Relaxed structures from a DFT study of an O vacancy near the interface of amorphous SiO2 on amorphous InGaZnO4

They can include metastable forms and reference structures, such as a clean host or a free molecule. Learned potentials proposed many of the starting structures, and made any amorphous part.

A periodic cell (Ga20In20O149Si35Zn20, charge +2), relaxed in HSE06:
244
Lattice="11 0 0 0 11 0 0 0 26.3236" pbc="T T T"
Si 9.308 10.167 0.024
O 7.622 10.018 0.199
O 4.634 10.346 0.193
O 9.745 0.638 0.333
O 6.665 1.939 0.387
Zn 0.52 5.837 0.39
Zn 8.79 2.209 0.538
O 4.617 3.841 0.536
O 1.601 7.533 0.533
Ga 6.234 0.199 0.668
O 2.106 2.537 0.652
O 1.998 10.461 0.804
In 5.433 5.838 0.911
O 9.636 6.075 0.911
O 6.755 7.447 1.118
O 10.08 9.159 1.069
In 8.794 7.663 1.762
Ga 0.931 8.908 1.801
Zn 2.992 3.92 1.87
O 9.007 3.36 2.064
O 1.058 4.823 2.083
In 1.813 1.119 2.156
O 5.999 10.9 2.449
Zn 4.474 9.56 2.528
O 4.324 5.528 2.67
Ga 10.622 3.775 2.76
O 2.641 8.601 2.829
O 10.902 7.675 3.087
O 0.657 10.408 3.12
O 5.945 2.986 3.186
O 3.447 0.047 3.333
O 0.4 2.199 3.277
O 3.102 2.611 3.34
Zn 7.832 2.772 3.435
O 8.202 8.729 3.433
Zn 0.761 6.037 3.65
Zn 3.587 7.094 3.633
Zn 7.471 10.497 3.681
Ga 5.499 4.627 3.83
In 5.018 1.297 3.937
O 7.016 5.707 3.895
O 8.521 1.068 4.124
Ga 2.163 9.994 4.14
Zn 6.779 7.593 4.231
O 5.038 8.369 4.172
O 10.23 4.801 4.351
In 10.588 0.788 4.588
O 2.326 6.215 4.846
In 9.894 8.406 4.756
Ga 2.504 2.32 5.071
O 6.256 10.995 5.193
O 1.66 0.686 5.338
O 7.315 3.372 5.538
O 4.763 4.778 5.521
In 8.305 5.248 5.486
O 2.081 9.104 5.701
O 4.229 2.043 5.794
O 8.171 7.5 5.8
O 9.985 10.142 5.764
Zn 5.181 9.41 5.851
O 1.799 3.701 6.077
Zn 10.837 3.898 6.062
In 7.922 1.344 6.214
O 10.086 2.107 6.184
O 10.985 7.304 6.23
Ga 1.801 7.411 6.199
Ga 3.123 4.981 6.378
Ga 5.675 3.6 6.683
O 4.043 10.281 7.109
O 9.523 5.062 7.17
In 1.858 10.61 7.214
Ga 7.665 8.685 7.25
O 6.147 1.923 7.449
O 2.758 6.463 7.42
O 5.948 8.206 7.39
Ga 4.516 1.032 7.469
O 7.841 10.579 7.619
Ga 10.089 6.762 7.747
O 6.634 4.892 7.76
Zn 9.799 10.102 7.766
O 3.939 3.999 7.937
O 2.787 1.326 8.129
Zn 10.485 1.888 8.15
O 0.223 0.136 8.346
O 8.535 2.146 8.326
O 9.111 8.238 8.34
Zn 5.729 6.574 8.479
Ga 2.496 3.015 8.667
Ga 7.858 3.829 8.724
O 2.096 8.998 8.665
O 0.673 3.363 8.84
O 0.33 6.316 9.026
Ga 7 0.984 9.073
In 4.204 9.555 9.195
O 5.192 0.378 9.268
In 2.327 6.987 9.474
O 4.455 7.587 9.624
Ga 10.803 4.717 9.754
O 6.662 2.948 9.911
Zn 4.987 4.021 9.932
O 8.937 4.83 9.876
Zn 1.173 9.674 10.272
O 3.332 2.953 10.378
O 6.14 5.777 10.463
O 7.747 0.273 10.616
O 3.345 5.564 10.69
O 10.517 10.332 10.894
O 3.059 10.18 10.977
Ga 7.852 5.67 11.198
In 8.668 9.476 11.194
In 3.491 1.124 11.307
O 1.547 7.944 11.294
O 9.672 2.344 11.446
Ga 4.731 6.624 11.42
O 0.487 4.874 11.458
Zn 2.339 4.147 11.611
O 8.625 7.288 11.573
In 7.611 2.216 11.722
Ga 10.726 0.897 11.914
O 1.419 1.622 12.046
O 5.561 1.818 12.125
O 4.842 8.271 12.27
O 7.642 4.33 12.472
Zn 10.249 3.805 12.603
In 0.478 6.742 12.616
In 2.871 8.89 12.884
O 7.683 9.41 13.002
O 4.701 5.503 13.127
O 3.592 0.946 13.439
O 10.003 10.962 13.412
O 2.532 4.075 13.545
O 2.371 6.743 13.548
Si 5.167 1.308 13.644
Zn 8.553 7.693 13.578
O 10.412 8.291 13.581
O 10.099 5.516 13.667
Ga 5.846 9.024 13.675
O 1.409 9.977 13.838
O 5.981 10.936 13.92
O 8.232 1.966 14.006
In 6.227 4.218 14.02
Si 3.282 5.468 13.993
Zn 7.957 0.042 14.082
In 1.893 2.056 14.113
O 10.834 2.664 14.088
Si 10.862 9.761 14.14
O 6.782 7.59 14.504
O 5.406 2.508 14.652
O 4.161 9.07 14.667
Si 9.478 2.445 14.956
Si 9.798 5.356 15.268
O 9.091 3.924 15.523
O 3.604 5.533 15.559
O 8.778 6.569 15.65
O 6.512 5.216 15.702
O 10.306 9.857 15.68
Si 7.131 6.659 15.803
O 2.114 1.945 16.074
O 0.173 5.502 16.075
O 9.801 1.419 16.154
Si 4.085 9.583 16.217
O 5.394 10.493 16.442
O 7.916 10.727 16.459
O 2.773 10.432 16.583
Si 9.541 10.901 16.65
O 4.463 3.613 17.083
Si 3.702 5.015 17.09
Si 2.5 0.915 17.221
O 6.706 7.385 17.162
O 4.238 8.347 17.23
Si 6.558 0.1 17.34
O 6.351 1.693 17.499
Si 0.666 5.437 17.614
O 2.186 4.901 17.659
Si 4.995 2.435 18.026
Si 5.309 7.413 17.991
O 3.818 1.334 18.083
O 4.575 5.985 18.051
O 0.596 6.946 18.205
O 9.957 10.691 18.173
O 1.306 0.823 18.297
O 10.648 4.493 18.444
O 6.591 10.425 18.804
Si 10.918 0.662 19.061
O 10.092 2.038 19.22
O 5.777 7.996 19.432
O 5.345 3.056 19.479
O 2.588 8.054 19.574
Si 10.357 3.539 19.716
Si 1.129 7.36 19.664
Si 5.886 9.541 19.955
O 4.339 9.915 20.271
O 3.108 4.059 20.444
O 0.148 8.402 20.415
O 0.19 0.027 20.506
O 1.262 6.014 20.533
O 9.094 4.072 20.599
O 0.649 3.493 20.677
Si 4.678 3.849 20.699
Si 3.31 8.799 20.82
O 5.287 5.339 20.906
Si 1.739 4.586 21.084
Si 0.587 9.695 21.301
O 6.666 9.743 21.337
O 2.164 9.575 21.647
O 4.008 7.643 21.733
O 4.881 2.998 22.054
Si 4.987 6.408 22.077
Si 8.78 3.965 22.179
O 7.478 3.067 22.462
O 6.418 7.005 22.482
O 1.879 4.774 22.68
O 10.841 9.74 22.713
O 8.852 8.061 22.785
Si 6.75 10.402 22.818
O 6.066 0.86 22.901
O 10.098 3.405 22.924
O 8.521 5.426 22.875
Si 6.075 2.457 22.983
O 8.345 10.641 23.046
Si 7.85 6.872 23.16
O 4.339 5.575 23.335
Si 9.412 9.479 23.353
Si 2.897 5.058 23.882
O 6.108 9.467 23.951
O 5.767 2.942 24.502
Si 10.525 3.44 24.481
O 0.688 2.351 24.743
O 2.94 3.67 24.732
O 2.38 6.311 24.803
O 7.638 6.891 24.786
O 9.617 9.432 24.947
O 2.923 0.908 25.105
O 10.876 4.93 25.064
O 2.826 9.096 25.08
O 9.098 3.202 25.255
Si 2.187 2.364 25.36
In 8.712 5.261 25.622
In 6.301 8.406 25.62
Si 2.793 7.59 25.717
Si 3.084 10.488 25.901
Si 5.918 3.265 26.067
O 4.356 7.331 26.194
O 6.876 4.575 26.32

A periodic cell (Ga20In20O149Si35Zn20, charge +1, net moment 1 μB), relaxed in HSE06:
244
Lattice="11 0 0 0 11 0 0 0 26.3236" pbc="T T T"
Si 9.313 10.132 0.038
O 4.668 10.293 0.108
O 7.626 9.989 0.191
O 9.752 0.6 0.361
O 6.665 1.902 0.365
Zn 0.495 5.783 0.432
O 4.62 3.801 0.521
O 1.587 7.477 0.519
Zn 8.78 2.168 0.552
O 2.115 2.48 0.64
Ga 6.232 0.164 0.657
O 2.022 10.409 0.772
In 5.439 5.799 0.914
O 9.602 6.023 0.906
O 6.729 7.43 1.13
O 10.073 9.105 1.07
In 8.772 7.623 1.751
Ga 0.934 8.829 1.803
Zn 2.979 3.871 1.861
In 1.797 1.048 2.134
O 8.98 3.268 2.11
O 1.026 4.743 2.098
O 5.98 10.841 2.424
O 4.299 5.459 2.644
Zn 4.487 9.486 2.568
Ga 10.602 3.686 2.786
O 2.642 8.532 2.816
O 10.909 7.569 3.045
O 0.661 10.328 3.08
O 5.938 2.905 3.162
O 0.387 2.108 3.286
O 3.081 2.561 3.322
O 3.423 10.989 3.281
O 8.207 8.69 3.436
Zn 7.811 2.639 3.474
Zn 3.598 7.035 3.629
Zn 0.749 5.941 3.699
Zn 7.397 10.42 3.719
Ga 5.47 4.543 3.802
O 6.985 5.616 3.839
In 4.965 1.249 3.916
Ga 2.153 9.939 4.129
O 8.504 0.942 4.183
Zn 6.775 7.505 4.21
O 5.049 8.309 4.161
O 10.214 4.69 4.379
In 10.572 0.697 4.605
In 9.925 8.302 4.72
O 2.349 6.145 4.828
Ga 2.462 2.275 5.049
O 6.147 10.964 5.17
O 1.675 0.613 5.297
In 8.287 5.148 5.429
O 4.726 4.699 5.485
O 7.266 3.279 5.556
O 8.234 7.334 5.683
O 2.278 9.034 5.688
O 4.185 2.002 5.768
O 10.412 9.951 5.752
Zn 5.149 9.355 5.897
O 1.752 3.657 6.044
Zn 10.787 3.759 6.125
O 0.045 7.118 6.142
O 10.044 1.973 6.221
Ga 1.847 7.368 6.179
In 7.857 1.265 6.291
Ga 3.094 4.928 6.359
Ga 5.643 3.587 6.691
Ga 7.715 8.515 7.129
O 9.441 4.935 7.182
O 5.993 8.067 7.22
O 4.079 10.245 7.229
In 1.763 10.528 7.171
O 7.977 10.358 7.258
Ga 4.386 1.035 7.434
O 2.793 6.423 7.407
O 6.033 1.883 7.508
O 6.582 4.934 7.698
Ga 10.154 6.612 7.684
Zn 9.837 9.942 7.692
O 3.862 3.914 7.896
O 2.644 1.289 8.013
Zn 10.327 1.773 8.237
O 9.165 8.068 8.202
O 8.405 2.211 8.317
O 0.158 0.059 8.373
Zn 5.797 6.673 8.55
Ga 2.376 2.946 8.631
Ga 7.89 3.97 8.629
O 2.011 8.982 8.649
O 0.562 3.277 8.788
O 0.398 6.176 8.953
Ga 6.642 1.424 9.306
In 4.072 9.645 9.305
O 4.932 0.578 9.467
In 2.332 6.978 9.456
O 4.412 7.671 9.608
Zn 4.798 4.102 9.827
Ga 10.807 4.636 9.783
O 6.548 3.243 9.901
O 8.957 4.812 9.887
O 3.196 2.939 10.328
Zn 1.046 9.685 10.251
O 6.368 6.178 10.478
O 7.646 0.669 10.619
O 3.545 5.53 10.602
In 8.47 9.726 10.763
O 10.456 10.435 10.942
O 2.918 10.212 11.02
Ga 7.986 5.728 11.246
O 1.495 7.929 11.222
In 3.488 1.148 11.318
O 0.579 4.883 11.421
Ga 4.826 6.726 11.397
O 9.755 2.445 11.509
Zn 2.415 4.213 11.606
O 9.116 7.052 11.729
In 7.675 2.453 11.807
Ga 10.739 0.934 11.981
O 1.431 1.659 12.122
O 5.587 1.982 12.149
O 4.787 8.366 12.253
O 7.539 4.443 12.505
In 0.233 6.824 12.469
Zn 10.514 3.79 12.694
O 7.62 9.475 12.678
In 2.791 8.861 12.895
O 4.65 5.638 13.121
O 3.657 0.989 13.442
Zn 8.578 7.923 13.413
O 10.026 0.005 13.502
O 2.562 4.11 13.534
O 2.258 6.78 13.491
Si 5.224 1.394 13.641
Ga 5.837 9.131 13.61
O 10.218 5.438 13.721
O 10.443 8.336 13.736
Zn 8.032 0.076 13.8
O 6.059 0.016 13.892
O 1.431 10.046 13.883
O 8.265 2.011 13.993
In 6.119 4.326 14.026
Si 3.211 5.559 13.969
In 1.946 2.065 14.147
O 10.879 2.635 14.208
Si 10.894 9.808 14.235
O 6.909 7.821 14.488
O 4.17 9.139 14.65
O 5.438 2.566 14.692
Si 9.471 2.473 15.005
Si 9.815 5.372 15.286
O 3.544 5.596 15.542
O 9.078 3.953 15.561
O 6.447 5.422 15.627
O 8.808 6.593 15.657
Si 7.186 6.806 15.752
O 10.376 9.935 15.78
O 2.163 2.018 16.109
O 0.176 5.508 16.128
O 9.723 1.468 16.237
Si 4.095 9.65 16.197
O 5.394 10.573 16.424
O 2.784 10.492 16.597
O 7.924 10.694 16.567
Si 9.528 10.937 16.717
O 4.487 3.678 17.064
Si 3.71 5.076 17.068
O 6.736 7.504 17.129
Si 2.523 0.971 17.244
O 4.247 8.417 17.217
Si 6.559 0.141 17.349
O 6.374 1.744 17.484
Si 0.683 5.456 17.645
O 2.215 4.947 17.695
Si 5.336 7.48 17.948
Si 5.022 2.492 18
O 4.607 6.049 18.005
O 3.843 1.395 18.102
O 0.603 6.964 18.244
O 9.978 10.723 18.239
O 1.324 0.892 18.318
O 10.68 4.508 18.491
O 6.519 10.505 18.833
Si 10.949 0.694 19.099
O 10.1 2.054 19.289
O 5.776 8.033 19.413
O 5.381 3.109 19.455
O 2.604 8.063 19.614
Si 1.141 7.375 19.696
Si 10.374 3.56 19.756
Si 5.877 9.565 19.964
O 4.341 9.921 20.348
O 3.126 4.074 20.435
O 0.161 8.42 20.442
O 0.267 0.053 20.535
O 9.115 4.114 20.637
O 1.275 6.031 20.573
O 0.667 3.502 20.714
Si 4.696 3.86 20.684
O 5.304 5.345 20.916
Si 3.323 8.789 20.872
Si 1.762 4.595 21.093
Si 0.612 9.708 21.329
O 6.697 9.73 21.331
O 2.176 9.55 21.713
O 4.021 7.625 21.774
O 4.895 2.985 22.028
Si 5.006 6.394 22.101
Si 8.789 3.962 22.208
O 7.485 3.059 22.46
O 6.442 6.988 22.49
O 1.914 4.753 22.687
O 10.841 9.761 22.726
O 8.875 8.044 22.803
Si 6.757 10.383 22.814
O 6.072 0.842 22.885
O 10.101 3.38 22.942
Si 6.079 2.439 22.966
O 8.528 5.406 22.955
O 8.347 10.628 23.067
Si 7.86 6.872 23.194
O 4.373 5.543 23.356
Si 9.42 9.472 23.367
Si 2.928 5.016 23.891
O 6.112 9.436 23.933
O 5.766 2.916 24.485
Si 10.535 3.401 24.498
O 0.698 2.308 24.737
O 2.958 3.617 24.722
O 2.395 6.258 24.807
O 7.634 6.902 24.814
O 9.639 9.418 24.955
O 2.932 0.86 25.075
O 10.887 4.889 25.08
O 2.827 9.039 25.058
Si 2.199 2.314 25.349
O 9.109 3.159 25.272
In 8.708 5.23 25.592
In 6.258 8.405 25.634
Si 2.788 7.542 25.715
Si 3.099 10.437 25.868
Si 5.92 3.232 26.052
O 4.348 7.292 26.201
O 6.876 4.544 26.298

A periodic cell (Ga20In20O149Si35Zn20, charge +1, net moment 1 μB), relaxed in HSE06:
244
Lattice="11 0 0 0 11 0 0 0 26.3236" pbc="T T T"
Si 9.329 10.15 0.059
O 4.707 10.305 0.104
O 7.641 9.996 0.203
O 9.758 0.613 0.417
O 6.689 1.916 0.405
Zn 0.484 5.794 0.51
O 1.588 7.486 0.523
Zn 8.803 2.194 0.605
O 4.64 3.801 0.564
Ga 6.258 0.175 0.696
O 2.133 2.515 0.695
O 2.056 10.436 0.804
In 5.427 5.815 0.92
O 9.583 6.035 0.933
O 6.712 7.454 1.143
O 10.083 9.106 1.081
In 8.754 7.645 1.757
Ga 0.945 8.817 1.832
Zn 2.978 3.903 1.928
In 1.82 1.06 2.173
O 9.008 3.265 2.185
O 1.031 4.772 2.184
O 5.999 10.826 2.46
Zn 4.507 9.471 2.607
O 4.304 5.476 2.671
O 2.67 8.528 2.817
Ga 10.627 3.696 2.865
O 10.931 7.564 3.067
O 0.685 10.327 3.109
O 5.964 2.883 3.196
O 3.439 10.998 3.303
O 0.417 2.111 3.352
O 3.102 2.586 3.391
Zn 7.836 2.622 3.537
O 8.223 8.678 3.474
Zn 3.579 7.042 3.726
Ga 5.486 4.535 3.795
Zn 0.768 5.968 3.835
Zn 7.393 10.397 3.782
O 7.006 5.604 3.873
In 4.986 1.236 3.958
Ga 2.18 9.917 4.142
O 8.52 0.909 4.243
Zn 6.789 7.493 4.242
O 5.068 8.294 4.204
O 10.233 4.672 4.471
In 10.599 0.674 4.643
In 9.942 8.269 4.748
O 2.346 6.203 4.949
Ga 2.49 2.27 5.107
O 6.129 10.922 5.229
O 1.702 0.611 5.352
O 4.736 4.67 5.47
In 8.272 5.137 5.486
O 7.284 3.247 5.598
O 8.233 7.337 5.735
O 2.477 9.034 5.681
O 4.211 1.963 5.824
O 10.516 9.904 5.768
Zn 5.086 9.322 5.949
O 1.801 3.622 6.189
Zn 10.8 3.732 6.202
O 0.071 7.074 6.153
In 7.883 1.253 6.34
O 10.075 1.931 6.282
Ga 3.1 5.01 6.291
Ga 1.826 7.543 6.514
Ga 5.623 3.574 6.719
O 9.426 4.918 7.24
Ga 7.745 8.53 7.179
In 1.861 10.517 7.199
O 6.013 8.136 7.329
O 8.082 10.358 7.288
O 4.109 10.214 7.404
Ga 4.427 1.026 7.498
O 2.9 6.392 7.469
O 6.071 1.862 7.556
O 6.615 4.957 7.661
Ga 10.179 6.605 7.709
Zn 9.954 9.874 7.686
O 3.953 3.906 7.885
O 2.693 1.287 8.089
O 9.194 8.058 8.249
O 1.588 8.634 8.236
Zn 10.347 1.71 8.29
O 0.248 0.017 8.443
O 8.436 2.217 8.378
Ga 2.373 3.015 8.483
Zn 5.784 6.636 8.54
Ga 7.936 4.014 8.609
O 0.549 3.247 8.763
O 0.424 6.097 8.943
Ga 6.729 1.486 9.357
In 4.461 9.648 9.445
In 2.33 6.96 9.46
O 5.012 0.632 9.588
O 4.38 7.665 9.593
Zn 4.792 4.056 9.822
Ga 10.803 4.586 9.788
O 6.583 3.306 9.894
O 8.965 4.835 9.918
Zn 0.936 9.623 10.043
O 3.125 2.977 10.258
O 6.381 6.248 10.489
O 3.574 5.531 10.592
O 7.655 0.697 10.716
O 2.807 10.155 10.676
In 8.376 9.683 10.799
O 10.367 10.347 10.899
In 3.182 1.105 11.085
O 1.457 7.953 11.168
Ga 7.991 5.777 11.259
O 0.59 4.892 11.409
Ga 4.827 6.715 11.415
O 9.795 2.465 11.464
Zn 2.436 4.249 11.576
O 9.095 7.135 11.729
In 7.758 2.557 11.822
Ga 10.646 0.869 11.908
O 1.33 1.595 12.056
O 4.731 8.433 12.166
O 5.74 2.36 12.303
In 0.186 6.842 12.419
O 7.599 4.534 12.553
Zn 10.592 3.773 12.693
O 7.6 9.46 12.743
In 2.732 8.827 12.858
O 3.655 1.051 13.131
O 4.62 5.654 13.112
O 2.231 6.778 13.449
O 9.978 0.001 13.464
O 2.537 4.104 13.5
Zn 8.559 7.905 13.496
Si 5.178 1.471 13.558
Ga 5.794 9.159 13.566
O 5.99 0.071 13.739
O 10.267 5.431 13.698
O 10.449 8.343 13.738
Zn 7.97 0.121 13.793
O 1.411 10.091 13.801
In 6.039 4.189 13.941
O 8.268 2.039 14.015
Si 3.179 5.556 13.953
In 1.958 2.019 14.064
O 10.897 2.618 14.201
Si 10.878 9.83 14.198
O 6.773 7.777 14.436
O 4.129 9.168 14.591
O 5.207 2.511 14.765
Si 9.492 2.49 15.011
Si 9.798 5.395 15.244
O 6.406 5.322 15.532
O 3.483 5.593 15.53
O 8.728 6.6 15.492
O 9.108 3.969 15.561
Si 7.089 6.731 15.66
O 10.398 9.976 15.753
O 2.189 1.979 16.019
O 9.738 1.493 16.249
O 0.103 5.6 16.152
Si 4.096 9.652 16.152
O 5.408 10.568 16.343
O 7.926 10.721 16.514
O 2.78 10.475 16.569
Si 9.531 10.956 16.698
O 4.439 3.69 17.091
Si 3.651 5.077 17.061
O 6.705 7.397 17.074
Si 2.516 0.964 17.194
O 4.264 8.418 17.162
Si 6.549 0.151 17.298
O 6.35 1.749 17.452
O 2.152 4.941 17.676
Si 0.629 5.477 17.658
Si 5.321 7.461 17.913
Si 4.998 2.488 17.987
O 4.535 6.062 17.997
O 3.825 1.38 18.068
O 1.293 0.916 18.242
O 9.96 10.727 18.225
O 0.576 6.973 18.282
O 10.639 4.515 18.506
O 6.509 10.498 18.775
Si 10.949 0.696 19.073
O 10.098 2.05 19.302
O 5.788 8.035 19.363
O 5.369 3.075 19.454
O 2.602 8.065 19.615
Si 1.145 7.37 19.725
Si 10.364 3.558 19.773
Si 5.883 9.565 19.924
O 4.348 9.917 20.315
O 3.131 4.048 20.443
O 0.316 0.041 20.491
O 0.17 8.409 20.484
O 1.301 6.023 20.591
O 0.667 3.502 20.716
Si 4.704 3.845 20.686
O 9.118 4.102 20.68
O 5.304 5.337 20.9
Si 3.338 8.791 20.864
Si 1.774 4.581 21.104
Si 0.634 9.717 21.332
O 6.703 9.744 21.292
O 2.198 9.552 21.717
O 4.055 7.632 21.756
O 4.923 2.993 22.041
Si 5.027 6.39 22.089
Si 8.809 3.965 22.256
O 7.506 3.064 22.522
O 6.474 6.969 22.466
O 1.93 4.729 22.699
O 10.852 9.805 22.721
O 8.901 8.054 22.828
Si 6.763 10.379 22.788
O 6.079 0.839 22.879
Si 6.091 2.436 22.993
O 10.127 3.395 22.99
O 8.554 5.416 23
O 8.351 10.632 23.041
Si 7.875 6.886 23.211
O 4.387 5.551 23.349
Si 9.436 9.496 23.37
Si 2.938 5.041 23.898
O 6.132 9.414 23.899
O 5.762 2.89 24.518
Si 10.56 3.422 24.549
O 0.724 2.332 24.79
O 2.97 3.667 24.773
O 2.399 6.311 24.769
O 7.628 6.927 24.827
O 9.662 9.474 24.959
O 2.965 0.904 25.124
O 10.909 4.91 25.132
O 2.834 9.075 25.081
O 9.133 3.176 25.32
Si 2.226 2.354 25.401
In 8.713 5.252 25.601
In 6.242 8.435 25.639
Si 2.785 7.567 25.713
Si 3.125 10.467 25.897
Si 5.932 3.235 26.08
O 4.345 7.304 26.197
O 6.877 4.562 26.299

A periodic cell (Ga20In20O149Si35Zn20), relaxed in HSE06:
244
Lattice="11 0 0 0 11 0 0 0 26.3236" pbc="T T T"
O 6.899 4.548 -0.001
Si 9.342 10.103 0.03
O 9.819 0.579 0.25
O 7.66 9.995 0.203
O 6.717 1.904 0.417
Zn 0.509 5.819 0.422
Zn 8.858 2.137 0.461
O 4.653 3.792 0.542
O 1.599 7.522 0.545
O 2.143 2.499 0.629
Ga 6.27 0.158 0.707
O 2.204 10.453 0.804
O 9.622 6.082 0.876
In 5.465 5.799 0.976
O 6.724 7.445 1.096
O 10.081 9.113 1.104
In 8.742 7.635 1.755
Zn 2.972 3.882 1.877
Ga 0.922 8.774 1.898
O 9.024 3.337 1.954
In 1.887 1.039 2.135
O 1.044 4.769 2.068
O 5.985 10.779 2.462
Ga 10.64 3.669 2.706
O 4.246 5.429 2.653
Zn 4.551 9.423 2.784
O 2.677 8.506 2.905
O 0.356 2.057 3.139
O 5.881 2.841 3.145
O 10.902 7.572 3.088
O 0.712 10.326 3.054
Zn 7.769 2.666 3.197
O 3.045 2.538 3.329
O 8.13 8.643 3.425
O 3.479 10.954 3.418
O 6.943 5.525 3.638
Zn 0.736 5.933 3.712
Zn 3.626 6.995 3.706
Zn 7.511 10.418 3.724
Ga 5.438 4.487 3.796
O 8.473 1.07 4.021
In 5.036 1.187 4.019
Ga 2.144 9.937 4.178
O 10.277 4.603 4.328
Zn 6.8 7.382 4.311
O 5.085 8.238 4.339
In 10.531 0.726 4.499
In 9.789 8.207 4.776
O 2.334 6.117 4.856
Ga 2.47 2.23 5.067
O 6.321 10.955 5.24
O 1.582 0.616 5.311
In 8.357 5.032 5.273
O 7.215 3.325 5.534
O 4.707 4.678 5.486
O 9.852 10.067 5.537
O 8.265 7.029 5.562
O 1.97 9.048 5.731
O 4.159 1.918 5.788
O 1.754 3.618 6.061
O 0.007 7.059 6.097
Zn 5.447 9.337 6.063
In 7.874 1.352 6.209
O 10.004 1.982 6.153
Zn 10.799 3.765 6.166
Ga 1.792 7.336 6.194
Ga 3.077 4.911 6.374
Ga 5.661 3.645 6.732
O 4.067 10.212 7.135
O 9.43 4.898 7.188
In 1.836 10.557 7.222
O 2.787 6.428 7.408
Ga 4.486 0.988 7.49
O 6.071 1.962 7.462
O 6.201 8.282 7.549
Zn 9.762 10.03 7.467
Ga 10.016 6.643 7.606
O 6.524 4.968 7.781
O 7.848 10.812 7.804
O 3.846 3.921 7.906
O 9.22 8.223 8.016
O 2.733 1.254 8.111
Zn 10.344 1.79 8.199
O 0.123 0.058 8.25
O 8.481 2.312 8.334
Ga 7.565 9.018 8.502
Ga 2.396 2.934 8.638
Zn 5.823 6.674 8.564
Ga 7.871 4.013 8.667
O 2.048 9.007 8.694
O 0.584 3.294 8.777
O 0.333 6.246 8.89
Ga 6.959 1.201 9.104
O 5.154 0.433 9.302
In 4.128 9.616 9.284
In 2.306 6.972 9.449
O 4.382 7.631 9.621
Ga 10.798 4.693 9.717
Zn 4.839 4.024 9.843
O 6.584 3.182 9.888
O 8.952 4.877 9.904
Zn 1.027 9.672 10.248
O 3.2 2.915 10.347
O 6.371 6.184 10.521
O 3.534 5.499 10.602
O 7.672 0.67 10.721
In 8.397 9.686 10.837
O 10.42 10.408 10.92
O 2.962 10.22 11.016
O 1.488 7.934 11.231
Ga 7.983 5.746 11.284
In 3.42 1.155 11.385
O 0.559 4.901 11.382
Ga 4.804 6.705 11.39
O 9.71 2.447 11.511
Zn 2.393 4.218 11.594
In 7.587 2.48 11.724
O 9.1 7.078 11.779
Ga 10.677 0.925 11.943
O 1.38 1.645 12.13
O 5.475 2.006 12.162
O 4.782 8.343 12.265
O 7.533 4.441 12.526
In 0.22 6.826 12.466
Zn 10.481 3.788 12.652
O 7.629 9.464 12.765
In 2.788 8.856 12.883
O 4.634 5.615 13.134
O 10.016 0.008 13.495
O 3.597 0.99 13.514
O 2.527 4.103 13.533
O 2.248 6.773 13.495
Zn 8.581 7.907 13.495
Ga 5.829 9.126 13.613
Si 5.169 1.4 13.658
O 10.223 5.428 13.718
Zn 8.003 0.122 13.778
O 10.45 8.333 13.763
O 6.018 0.023 13.858
O 1.429 10.044 13.874
O 8.234 2.03 14.016
In 6.108 4.307 14.032
Si 3.193 5.546 13.969
In 1.888 2.074 14.167
O 10.85 2.667 14.211
Si 10.892 9.818 14.226
O 6.862 7.794 14.51
O 5.418 2.558 14.719
O 4.159 9.135 14.653
Si 9.446 2.489 15.008
Si 9.812 5.372 15.278
O 3.523 5.579 15.547
O 9.067 3.967 15.583
O 6.439 5.389 15.649
O 8.794 6.595 15.629
Si 7.166 6.78 15.76
O 10.389 9.96 15.78
O 2.111 2.01 16.138
O 0.166 5.529 16.131
O 9.722 1.489 16.245
Si 4.096 9.658 16.191
O 5.389 10.594 16.404
O 7.924 10.708 16.547
O 2.782 10.488 16.604
Si 9.527 10.955 16.707
O 4.478 3.68 17.093
Si 3.698 5.075 17.074
O 6.745 7.471 17.152
O 4.271 8.434 17.221
Si 6.559 0.149 17.329
Si 2.51 0.961 17.258
O 6.371 1.749 17.491
Si 0.677 5.468 17.645
O 2.203 4.943 17.703
Si 5.016 2.486 18.014
O 4.584 6.061 18.009
Si 5.338 7.479 17.956
O 3.837 1.39 18.104
O 0.616 6.977 18.242
O 9.961 10.734 18.235
O 1.335 0.848 18.36
O 10.666 4.529 18.492
O 6.527 10.493 18.803
Si 10.938 0.684 19.109
O 10.117 2.063 19.284
O 5.779 8.034 19.421
O 5.38 3.083 19.477
O 2.621 8.104 19.595
Si 1.175 7.385 19.688
Si 10.371 3.571 19.751
Si 5.902 9.571 19.956
O 4.373 9.943 20.357
O 3.124 4.002 20.475
O 1.351 6.036 20.547
O 0.186 8.407 20.454
O 0.213 0.04 20.555
O 9.102 4.109 20.625
O 0.66 3.531 20.713
Si 4.7 3.833 20.712
O 5.266 5.339 20.905
Si 3.34 8.818 20.862
Si 1.777 4.596 21.104
Si 0.616 9.703 21.34
O 6.753 9.756 21.299
O 2.191 9.587 21.692
O 4.023 7.643 21.759
O 4.938 2.982 22.062
Si 5.003 6.405 22.085
Si 8.803 3.962 22.205
O 6.456 6.977 22.433
O 7.524 3.03 22.473
O 1.915 4.79 22.696
O 8.883 8.022 22.782
O 10.872 9.718 22.752
Si 6.803 10.368 22.802
O 6.111 0.823 22.902
O 10.144 3.413 22.911
O 8.523 5.401 22.938
Si 6.12 2.421 22.997
O 8.392 10.61 23.073
Si 7.851 6.865 23.184
O 4.373 5.578 23.355
Si 9.441 9.43 23.378
Si 2.93 5.06 23.904
O 6.168 9.369 23.872
O 5.819 2.89 24.519
Si 10.567 3.439 24.472
O 0.732 2.35 24.717
O 2.984 3.66 24.724
O 2.394 6.303 24.818
O 7.609 6.89 24.794
O 2.969 0.897 25.043
O 9.64 9.332 24.966
O 10.902 4.921 25.069
O 2.865 9.067 25.063
O 9.126 3.184 25.212
Si 2.232 2.343 25.343
In 8.713 5.244 25.602
In 6.229 8.433 25.635
Si 2.804 7.58 25.742
Si 3.19 10.478 25.845
Si 5.957 3.227 26.088
O 4.35 7.293 26.231
O 4.793 10.329 26.277
